Relaxed crystal structures

La2Th2O4Te3 (I4/mmm), relaxed in r2SCAN:
{"group": "I4/mmm", "cell": {"a": 4.122, "c": 28.924}, "sites": [["La", "4e", 0, 0, 0.4275], ["Th", "4e", 0, 0, 0.1585], ["Te", "2a", 0, 0, 0], ["Te", "4e", 0, 0, 0.2891], ["O", "8g", 0, 0.5, 0.1136]]}

La4AuSbO4 (P4/mmm), relaxed in r2SCAN:
{"group": "P4/mmm", "cell": {"a": 4.084, "c": 13.249}, "sites": [["Sb", "1a", 0, 0, 0], ["La", "2h", 0.5, 0.5, 0.1612], ["O", "4i", 0, 0.5, 0.2583], ["La", "2g", 0, 0, 0.3445], ["Au", "1d", 0.5, 0.5, 0.5]]}

La2ThO4Te (P4/nmm), relaxed in r2SCAN:
{"group": "P4/nmm", "origin": 2, "cell": {"a": 4.046, "c": 18.906}, "sites": [["O", "2a", 0.75, 0.25, 0], ["La", "2c", 0.25, 0.25, 0.0653], ["Te", "2c", 0.25, 0.25, 0.8232], ["La", "2c", 0.25, 0.25, 0.2882], ["O", "4f", 0.75, 0.25, 0.3541], ["Th", "2c", 0.25, 0.25, 0.5732], ["O", "2b", 0.75, 0.25, 0.5]]}

La4Y2O6Te3 (I4/mmm), relaxed in r2SCAN:
{"group": "I4/mmm", "cell": {"a": 4.06, "c": 38.871}, "sites": [["Te", "2a", 0, 0, 0], ["La", "4e", 0, 0, 0.4458], ["O", "8g", 0, 0.5, 0.0857], ["La", "4e", 0, 0, 0.1173], ["Te", "4e", 0, 0, 0.3281], ["Y", "4e", 0, 0, 0.2239], ["O", "4d", 0, 0.5, 0.25]]}

La4Ac2O6Te3 (I4/mmm), relaxed in PBEsol:
{"group": "I4/mmm", "cell": {"a": 4.124, "c": 39.367}, "sites": [["Te", "2a", 0, 0, 0], ["La", "4e", 0, 0, 0.4481], ["O", "8g", 0, 0.5, 0.0816], ["La", "4e", 0, 0, 0.1114], ["Te", "4e", 0, 0, 0.3371], ["Ac", "4e", 0, 0, 0.217], ["O", "4d", 0, 0.5, 0.25]]}

La4Ac2O6Te3 (I4/mmm), relaxed in r2SCAN:
{"group": "I4/mmm", "cell": {"a": 4.173, "c": 39.965}, "sites": [["Te", "2a", 0, 0, 0], ["La", "4e", 0, 0, 0.4477], ["O", "8g", 0, 0.5, 0.0817], ["La", "4e", 0, 0, 0.1111], ["Te", "4e", 0, 0, 0.337], ["Ac", "4e", 0, 0, 0.2174], ["O", "4d", 0, 0.5, 0.25]]}

La4Ac2O6Te3 (Immm), relaxed in r2SCAN:
{"group": "Immm", "cell": {"a": 4.174, "b": 12.519, "c": 13.326}, "sites": [["Ac", "4i", 0, 0, 0.3443], ["La", "8l", 0, 0.3334, 0.34], ["Te", "2a", 0, 0, 0], ["Te", "4g", 0, 0.3291, 0], ["O", "4j", 0.5, 0, 0.2473], ["O", "8l", 0, 0.1689, 0.2487]]}
